K2YO6Br (Fm-3m)

K2YO6Br was derived from K2YO6I (Fm-3m; itself a constructed crystal) by replacing I by Br.

Our DFT code relaxed the cell in r2SCAN, with our DFT code's soft PAW datasets, plane waves to 500 eV, Gaussian smearing of 0.02 eV. That geometry also served for the hybrid HSE06 (Quantum ESPRESSO).

Computing times, on virtual CPUs of a shared AMD EPYC server
Method | k-points | One run
r2SCAN (our DFT code) | 5×5×5 | 15 s on 1 CPU
r2SCAN+D3(BJ)-ATM (our DFT code) | 5×5×5 | 7.3 s on 1 CPU
SCAN+rVV10 (VASP) | 5×5×5 | not given
HSE06 (Quantum ESPRESSO) | 3×3×3 | not given
DD-r2SCANH+SOC (our DFT code) | 3×3×3 | 80 s on 2 CPUs
One run is the wall time to compute the 10-atom cell from scratch, at fixed geometry with those k-points, plus any analysis of its bands, orbitals and charges, which differs between methods. One run of DD-r2SCANH+SOC (our DFT code) leaves out the run for its permittivity.

The HSE06 k-mesh misses a band edge, which was reached by a step of 0.39 eV along the r2SCAN bands. The formation energy's elemental references include the Br2 molecule.

The crystal is cubic (Fm-3m). Its primitive cell in JSON:
{"lattice_angstrom": [[-2.8399, -2.8399, 4.0162], [-2.8399, 2.8399, 4.0162], [-5.6798, 0.0, 0.0]], "species": ["O", "O", "O", "O", "O", "O", "K", "K", "Y", "Br"], "fractional": [[0.7225, 0.2775, 0.2775], [0.2775, 0.7225, 0.7225], [0.2775, 0.7225, 0.2775], [0.7225, 0.2775, 0.7225], [0.2775, 0.2775, 0.7225], [0.7225, 0.7225, 0.2775], [0.25, 0.25, 0.25], [0.75, 0.75, 0.75], [0.0, 0.0, 0.0], [0.5, 0.5, 0.5]]}

At 0 K, r2SCAN finds no imaginary vibration at the zone centre.

Method | Band gap (eV) | Formation energy (eV/atom) | Volume per atom (Å³) | Mean static permittivity
r2SCAN | 1.29 | −1.392 | 12.96 | 15.9
HSE06 | 2.42 | n/a | n/a | n/a

In r2SCAN the gap is nearly direct; the valence edge is mainly O p; the conduction edge is mainly O p and Br s. In our DFT code, PBEsol gives a band gap of 0.66 eV (while in VASP it gives 0.56 eV). The hybrid DD-r2SCANH+SOC in our DFT code disagrees on the band gap, giving 3.81 eV. Local-orbital vdW-DF-cx in the program SIESTA disagrees on the band gap, giving 0.09 eV.